Relaxed surfaces of Pt12AlSn8Sb3Te12 (P1)

Miller indices refer to the conventional cell with roughly a = 9.2 Å, b = 9.2 Å, c = 11.3 Å, alpha = 89.7°, beta = 90.2°, gamma = 120.2°. A slab's termination, or an adsorbate's site, needn't be the most stable one. Unless it was free, the lattice is the bulk crystal's, which may come from another functional.

A (-111) slab (2 Al, 24 Pt, 6 Sb, 16 Sn and 24 Te atoms), relaxed in RPBE with the first 36 atoms held:
72
Lattice="9.3762 0 0 4.6665 14.0309 0 0 0 25.9728" pbc="T T F"
Sn 2.31 3.58 10.415
Sb 3.483 7.033 10.437
Sn 7.063 8.216 10.435
Sn 11.694 12.909 10.445
Sn 8.232 2.392 10.474
Sn 8.231 11.712 10.453
Pt 9.385 4.738 11.183
Pt 9.363 0.031 11.273
Pt 4.66 4.723 11.263
Pt 4.683 9.31 11.258
Pt 9.353 9.397 11.295
Pt 9.372 14.027 11.295
Te 2.367 1.191 12.129
Te 7.052 5.861 12.133
Te 10.511 7.04 12.107
Te 11.719 10.536 12.124
Te 5.823 11.676 12.107
Te 5.829 2.363 12.183
Te 8.209 0.009 13.819
Te 9.384 3.482 13.79
Te 3.464 4.684 13.808
Te 4.694 8.178 13.824
Te 8.185 9.405 13.834
Te 9.371 12.983 13.884
Pt 2.451 2.283 14.698
Pt 6.927 2.325 14.715
Pt 7.052 7.012 14.675
Pt 11.677 7.064 14.668
Pt 6.998 11.739 14.672
Pt 11.715 11.681 14.659
Sb 1.242 0.026 15.5
Al 4.689 1.239 15.515
Sn 5.855 4.693 15.493
Sn 9.369 5.849 15.468
Sb 10.553 9.388 15.503
Sn 4.68 10.563 15.508
Te 4.422 7.874 7.121
Te 9.123 12.575 7.145
Te 9.132 3.376 7.201
Te 3.169 4.466 7.221
Te 7.813 9.168 7.196
Te 12.53 13.888 7.22
Pt 2.096 2.191 8.133
Pt 6.866 2.196 8.149
Pt 6.82 11.526 8.148
Pt 11.468 11.57 8.146
Pt 6.867 6.847 8.167
Pt 11.467 6.773 8.206
Sn 10.337 9.171 8.734
Sn 4.461 10.333 8.72
Sn 4.503 1.021 8.761
Sb 5.708 4.531 8.755
Al 9.187 5.732 8.806
Sb 5.647 13.882 8.753
Sb 7.994 2.206 17.194
Sn 2.21 3.389 17.186
Sn 3.361 6.887 17.213
Sn 6.85 8.084 17.208
Sn 8.039 11.571 17.215
Sn 11.51 12.78 17.181
Pt 9.132 14 17.694
Pt 4.557 4.531 17.823
Pt 9.14 4.544 17.795
Pt 9.24 9.187 17.789
Pt 4.449 9.276 17.818
Pt 13.891 13.912 17.77
Te 5.545 2.17 18.75
Te 2.147 0.936 18.809
Te 6.815 5.615 18.826
Te 10.22 6.814 18.767
Te 11.489 10.302 18.813
Te 5.507 11.586 18.766

A (-111) slab (2 Al, 24 Pt, 6 Sb, 16 Sn and 24 Te atoms), relaxed in RPBE with the first 36 atoms held:
72
Lattice="9.3762 0 0 4.6665 14.0309 0 0 0 25.9728" pbc="T T F"
Te 4.422 7.874 5.871
Te 7.813 9.168 5.946
Te 9.123 12.575 5.895
Te 9.132 3.376 5.951
Te 3.169 4.466 5.971
Te 12.53 13.888 5.97
Pt 2.096 2.191 6.883
Pt 6.866 2.196 6.899
Pt 6.867 6.847 6.917
Pt 6.82 11.526 6.898
Pt 11.468 11.57 6.896
Pt 11.467 6.773 6.956
Sn 4.503 1.021 7.511
Sb 5.708 4.531 7.505
Sn 10.337 9.171 7.484
Sn 4.461 10.333 7.47
Sb 5.647 13.882 7.503
Al 9.187 5.732 7.556
Sn 8.232 2.392 9.224
Sn 2.31 3.58 9.165
Sb 3.483 7.033 9.187
Sn 7.063 8.216 9.185
Sn 8.231 11.712 9.203
Sn 11.694 12.909 9.195
Pt 9.385 4.738 9.933
Pt 9.363 0.031 10.023
Pt 4.66 4.723 10.013
Pt 4.683 9.31 10.008
Pt 9.353 9.397 10.045
Pt 9.372 14.027 10.045
Te 2.367 1.191 10.879
Te 5.829 2.363 10.933
Te 7.052 5.861 10.883
Te 10.511 7.04 10.857
Te 11.719 10.536 10.874
Te 5.823 11.676 10.857
Te 8.251 0.028 12.579
Te 9.405 3.492 12.557
Te 3.51 4.699 12.571
Te 4.716 8.199 12.592
Te 8.219 9.4 12.595
Te 9.396 13.006 12.655
Pt 2.455 2.318 13.44
Pt 7.058 7.044 13.446
Pt 2.348 7.062 13.412
Pt 7.058 11.74 13.403
Pt 11.725 11.714 13.41
Pt 6.951 2.314 13.473
Sb 1.334 0.051 14.243
Al 4.709 1.329 14.23
Sn 5.947 4.718 14.212
Sn 9.406 5.926 14.177
Sb 10.628 9.407 14.236
Sn 4.725 10.66 14.204
Sb 8.038 2.234 15.941
Sn 2.239 3.44 15.926
Sn 11.543 12.828 15.927
Sn 3.422 6.919 15.953
Sn 6.884 8.136 15.964
Sn 8.097 11.601 15.955
Pt 4.495 0.014 16.418
Pt 4.604 4.559 16.541
Pt 9.173 4.589 16.51
Pt 9.289 9.219 16.518
Pt 4.486 9.329 16.523
Pt 13.936 13.946 16.499
Te 2.184 0.978 17.541
Te 5.581 2.202 17.481
Te 10.264 6.845 17.484
Te 11.534 10.338 17.541
Te 5.551 11.622 17.48
Te 6.85 5.648 17.552

A (-111) slab with O added as an adsorbate (2 Al, 1 O, 24 Pt, 6 Sb, 16 Sn and 24 Te atoms), relaxed in RPBE with the first 36 atoms held:
73
Lattice="9.3762 0 0 4.6665 14.0309 0 0 0 25.9728" pbc="T T F"
Te 2.147 0.936 5.914
Te 6.815 5.615 5.897
Te 11.489 10.302 5.909
Te 5.545 2.17 5.973
Te 10.22 6.814 5.955
Te 5.507 11.586 5.957
Pt 4.557 4.531 6.9
Pt 9.14 4.544 6.928
Pt 9.24 9.187 6.934
Pt 4.449 9.276 6.905
Pt 13.891 13.912 6.953
Pt 9.132 14 7.029
Sb 7.994 2.206 7.529
Sn 2.21 3.389 7.537
Sn 3.361 6.887 7.51
Sn 6.85 8.084 7.515
Sn 8.039 11.571 7.508
Sn 11.51 12.78 7.542
Sb 1.242 0.026 9.222
Al 4.689 1.239 9.208
Sn 5.855 4.693 9.229
Sb 10.553 9.388 9.22
Sn 4.68 10.563 9.215
Sn 9.369 5.849 9.254
Pt 2.451 2.283 10.025
Pt 6.927 2.325 10.007
Pt 7.052 7.012 10.048
Pt 11.677 7.064 10.054
Pt 6.998 11.739 10.051
Pt 11.715 11.681 10.064
Te 9.371 12.983 10.839
Te 8.209 0.009 10.903
Te 9.384 3.482 10.933
Te 3.464 4.684 10.915
Te 4.694 8.178 10.899
Te 8.185 9.405 10.888
Te 2.343 1.177 12.59
Te 5.827 2.385 12.554
Te 7.052 5.873 12.611
Te 10.523 7.085 12.591
Te 11.699 10.546 12.636
Te 5.817 11.685 12.654
Pt 4.665 0.048 13.446
Pt 9.436 4.73 13.425
Pt 9.343 0.033 13.463
Pt 4.664 4.748 13.467
Pt 4.637 9.345 13.523
Pt 9.339 9.412 13.488
Sn 8.279 2.451 14.212
Sn 2.344 3.618 14.206
Sn 11.666 13.005 14.226
Sb 3.488 7.076 14.308
Sn 7.082 8.243 14.302
Sn 8.266 11.76 14.291
Al 9.499 5.708 15.743
O 8.096 6.774 15.721
Sn 4.469 1.16 15.952
Sn 4.376 10.466 16.045
Sb 5.609 13.997 15.962
Sb 5.576 4.71 16.051
Sn 10.269 9.22 16.07
Pt 2.044 2.312 16.546
Pt 6.83 2.38 16.536
Pt 11.556 6.874 16.598
Pt 6.754 11.678 16.586
Pt 11.361 11.7 16.557
Pt 6.363 7.208 16.8
Te 7.782 0.004 17.429
Te 9.106 3.525 17.463
Te 3.119 4.533 17.554
Te 9.049 12.729 17.589
Te 7.653 9.401 17.659
Te 4.218 8.185 17.913

A (-111) slab with O added as an adsorbate (2 Al, 1 O, 24 Pt, 6 Sb, 16 Sn and 24 Te atoms), relaxed in RPBE with the first 36 atoms held:
73
Lattice="9.3762 0 0 4.6665 14.0309 0 0 0 25.9728" pbc="T T F"
Te 2.147 0.936 5.914
Te 6.815 5.615 5.897
Te 11.489 10.302 5.909
Te 5.545 2.17 5.973
Te 10.22 6.814 5.955
Te 5.507 11.586 5.957
Pt 4.557 4.531 6.9
Pt 9.14 4.544 6.928
Pt 9.24 9.187 6.934
Pt 4.449 9.276 6.905
Pt 13.891 13.912 6.953
Pt 9.132 14 7.029
Sb 7.994 2.206 7.529
Sn 2.21 3.389 7.537
Sn 3.361 6.887 7.51
Sn 6.85 8.084 7.515
Sn 8.039 11.571 7.508
Sn 11.51 12.78 7.542
Sb 1.242 0.026 9.222
Al 4.689 1.239 9.208
Sn 5.855 4.693 9.229
Sb 10.553 9.388 9.22
Sn 4.68 10.563 9.215
Sn 9.369 5.849 9.254
Pt 2.451 2.283 10.025
Pt 6.927 2.325 10.007
Pt 7.052 7.012 10.048
Pt 11.677 7.064 10.054
Pt 6.998 11.739 10.051
Pt 11.715 11.681 10.064
Te 9.371 12.983 10.839
Te 8.209 0.009 10.903
Te 9.384 3.482 10.933
Te 3.464 4.684 10.915
Te 4.694 8.178 10.899
Te 8.185 9.405 10.888
Te 2.351 1.201 12.612
Te 5.852 2.364 12.553
Te 7.042 5.872 12.596
Te 10.513 7.062 12.605
Te 11.711 10.543 12.617
Te 5.828 11.693 12.634
Pt 4.681 0.035 13.432
Pt 4.672 4.706 13.442
Pt 9.359 9.396 13.439
Pt 9.369 0.018 13.471
Pt 4.658 9.349 13.469
Pt 9.35 4.782 13.576
Sn 8.309 2.415 14.226
Sb 3.53 7.058 14.242
Sn 7.044 8.296 14.221
Sn 8.293 11.742 14.239
Sn 11.685 12.984 14.225
Sn 2.31 3.663 14.275
Sb 5.761 4.58 15.935
Al 9.194 5.925 15.93
Sn 4.533 1.092 15.953
Sn 10.352 9.221 15.982
Sn 4.473 10.374 16.019
Sb 5.682 13.898 15.97
Pt 11.563 6.883 16.48
Pt 6.826 6.977 16.503
Pt 11.474 11.615 16.546
Pt 2.125 2.226 16.576
Pt 6.919 2.221 16.555
Pt 6.853 11.562 16.552
Te 3.233 4.508 17.436
O 9.147 4.986 17.459
Te 7.827 9.229 17.518
Te 9.138 12.632 17.547
Te 12.558 13.884 17.514
Te 9.178 3.049 17.75
Te 4.428 7.967 17.681

A (-111) slab (2 Al, 24 Pt, 6 Sb, 16 Sn and 24 Te atoms), relaxed in RPBE with the first 36 atoms held:
72
Lattice="9.3762 0 0 4.6665 14.0309 0 0 0 25.9728" pbc="T T F"
Te 2.147 0.936 5.914
Te 6.815 5.615 5.897
Te 11.489 10.302 5.909
Te 5.545 2.17 5.973
Te 10.22 6.814 5.955
Te 5.507 11.586 5.957
Pt 4.557 4.531 6.9
Pt 9.14 4.544 6.928
Pt 9.24 9.187 6.934
Pt 4.449 9.276 6.905
Pt 13.891 13.912 6.953
Pt 9.132 14 7.029
Sb 7.994 2.206 7.529
Sn 2.21 3.389 7.537
Sn 3.361 6.887 7.51
Sn 6.85 8.084 7.515
Sn 8.039 11.571 7.508
Sn 11.51 12.78 7.542
Sb 1.242 0.026 9.222
Al 4.689 1.239 9.208
Sn 5.855 4.693 9.229
Sb 10.553 9.388 9.22
Sn 4.68 10.563 9.215
Sn 9.369 5.849 9.254
Pt 2.451 2.283 10.025
Pt 6.927 2.325 10.007
Pt 7.052 7.012 10.048
Pt 11.677 7.064 10.054
Pt 6.998 11.739 10.051
Pt 11.715 11.681 10.064
Te 9.371 12.983 10.839
Te 8.209 0.009 10.903
Te 9.384 3.482 10.933
Te 3.464 4.684 10.915
Te 4.694 8.178 10.899
Te 8.185 9.405 10.888
Te 5.836 2.365 12.55
Te 2.35 1.201 12.612
Te 7.034 5.882 12.603
Te 10.52 7.063 12.606
Te 11.706 10.545 12.628
Te 5.828 11.697 12.635
Pt 4.671 0.032 13.44
Pt 4.667 4.714 13.45
Pt 9.365 0.02 13.472
Pt 9.346 4.775 13.51
Pt 4.652 9.348 13.473
Pt 9.357 9.385 13.455
Sn 8.293 2.424 14.217
Sn 7.04 8.296 14.246
Sn 11.683 12.994 14.236
Sn 2.3 3.669 14.252
Sb 3.524 7.063 14.282
Sn 8.292 11.733 14.25
Al 9.175 5.782 15.893
Sn 4.495 1.07 15.965
Sb 5.72 4.554 15.953
Sn 10.347 9.194 16.006
Sn 4.452 10.38 16.008
Sb 5.659 13.906 15.977
Pt 2.091 2.235 16.549
Pt 6.877 2.223 16.541
Pt 11.468 6.795 16.498
Pt 6.862 6.885 16.516
Pt 11.462 11.615 16.548
Pt 6.83 11.551 16.553
Te 9.133 3.411 17.477
Te 3.172 4.491 17.469
Te 7.805 9.193 17.504
Te 12.528 13.919 17.481
Te 4.42 7.901 17.578
Te 9.121 12.605 17.551

A (-111) slab with CO added as an adsorbate (2 Al, 1 C, 1 O, 24 Pt, 6 Sb, 16 Sn and 24 Te atoms), relaxed in RPBE with the first 36 atoms held:
74
Lattice="9.3762 0 0 4.6665 14.0309 0 0 0 25.9728" pbc="T T F"
Te 2.147 0.936 5.914
Te 6.815 5.615 5.897
Te 11.489 10.302 5.909
Te 5.545 2.17 5.973
Te 10.22 6.814 5.955
Te 5.507 11.586 5.957
Pt 4.557 4.531 6.9
Pt 9.14 4.544 6.928
Pt 9.24 9.187 6.934
Pt 4.449 9.276 6.905
Pt 13.891 13.912 6.953
Pt 9.132 14 7.029
Sb 7.994 2.206 7.529
Sn 2.21 3.389 7.537
Sn 3.361 6.887 7.51
Sn 6.85 8.084 7.515
Sn 8.039 11.571 7.508
Sn 11.51 12.78 7.542
Sb 1.242 0.026 9.222
Al 4.689 1.239 9.208
Sn 5.855 4.693 9.229
Sb 10.553 9.388 9.22
Sn 4.68 10.563 9.215
Sn 9.369 5.849 9.254
Pt 2.451 2.283 10.025
Pt 6.927 2.325 10.007
Pt 7.052 7.012 10.048
Pt 11.677 7.064 10.054
Pt 6.998 11.739 10.051
Pt 11.715 11.681 10.064
Te 9.371 12.983 10.839
Te 8.209 0.009 10.903
Te 9.384 3.482 10.933
Te 3.464 4.684 10.915
Te 4.694 8.178 10.899
Te 8.185 9.405 10.888
Te 2.353 1.18 12.597
Te 5.832 2.383 12.557
Te 7.037 5.877 12.593
Te 10.522 7.06 12.601
Te 11.71 10.54 12.621
Te 5.797 11.66 12.64
Pt 4.68 0.037 13.435
Pt 9.36 9.384 13.44
Pt 9.37 0.013 13.477
Pt 4.66 4.732 13.457
Pt 9.364 4.772 13.501
Pt 4.634 9.31 13.508
Sn 8.301 2.418 14.2
Sn 2.309 3.637 14.225
Sn 7.043 8.287 14.227
Sn 8.276 11.74 14.216
Sn 11.687 12.989 14.235
Sb 3.45 7.032 14.335
Sb 5.792 4.578 15.92
Al 9.163 5.751 15.861
Sn 4.551 1.082 15.96
Sn 10.346 9.314 15.976
Sn 4.489 10.397 16.026
Sb 5.695 13.935 15.974
Pt 6.928 2.242 16.538
Pt 2.152 2.255 16.544
Pt 6.91 6.912 16.517
Pt 6.87 11.586 16.545
Pt 11.514 11.665 16.581
Pt 11.481 6.883 16.717
Te 9.191 3.425 17.473
Te 3.33 4.441 17.477
Te 7.832 9.24 17.495
Te 12.578 13.959 17.514
Te 9.158 12.644 17.567
Te 4.553 7.998 17.706
C 10.619 6.977 18.408
O 10.167 7.031 19.471

A (-111) slab with CO added as an adsorbate (2 Al, 1 C, 1 O, 24 Pt, 6 Sb, 16 Sn and 24 Te atoms), relaxed in RPBE with the first 36 atoms held:
74
Lattice="9.3762 0 0 4.6665 14.0309 0 0 0 25.9728" pbc="T T F"
Te 4.422 7.874 5.871
Te 7.813 9.168 5.946
Te 9.123 12.575 5.895
Te 9.132 3.376 5.951
Te 3.169 4.466 5.971
Te 12.53 13.888 5.97
Pt 2.096 2.191 6.883
Pt 6.866 2.196 6.899
Pt 6.867 6.847 6.917
Pt 6.82 11.526 6.898
Pt 11.468 11.57 6.896
Pt 11.467 6.773 6.956
Sn 4.503 1.021 7.511
Sb 5.708 4.531 7.505
Sn 10.337 9.171 7.484
Sn 4.461 10.333 7.47
Sb 5.647 13.882 7.503
Al 9.187 5.732 7.556
Sn 8.232 2.392 9.224
Sn 2.31 3.58 9.165
Sb 3.483 7.033 9.187
Sn 7.063 8.216 9.185
Sn 8.231 11.712 9.203
Sn 11.694 12.909 9.195
Pt 9.385 4.738 9.933
Pt 9.363 0.031 10.023
Pt 4.66 4.723 10.013
Pt 4.683 9.31 10.008
Pt 9.353 9.397 10.045
Pt 9.372 14.027 10.045
Te 2.367 1.191 10.879
Te 5.829 2.363 10.933
Te 7.052 5.861 10.883
Te 10.511 7.04 10.857
Te 11.719 10.536 10.874
Te 5.823 11.676 10.857
Te 9.404 3.474 12.547
Te 3.496 4.721 12.574
Te 4.713 8.2 12.586
Te 8.228 9.394 12.597
Te 12.89 14.028 12.579
Te 9.392 13 12.651
Pt 2.455 2.318 13.435
Pt 7.071 7.033 13.42
Pt 11.713 7.078 13.428
Pt 7.048 11.737 13.382
Pt 11.698 11.681 13.443
Pt 6.951 2.304 13.477
Sb 1.31 0.055 14.223
Al 4.703 1.322 14.224
Sn 5.942 4.708 14.192
Sn 9.411 5.898 14.154
Sn 4.714 10.657 14.183
Sb 10.553 9.379 14.316
Sb 8.06 2.257 15.942
Sn 2.289 3.443 15.922
Sn 3.477 6.937 15.926
Sn 6.876 8.104 15.908
Sn 8.061 11.711 15.925
Sn 11.565 12.857 15.933
Pt 4.525 0.06 16.445
Pt 4.648 4.584 16.541
Pt 9.224 4.596 16.505
Pt 4.536 9.35 16.517
Pt 13.958 13.979 16.502
Pt 9.269 9.313 16.739
Te 5.616 2.241 17.511
Te 6.905 5.667 17.548
Te 10.384 6.791 17.487
Te 5.556 11.667 17.487
Te 2.204 1.017 17.568
Te 11.665 10.422 17.625
C 8.498 9.479 18.482
O 8.094 9.564 19.561
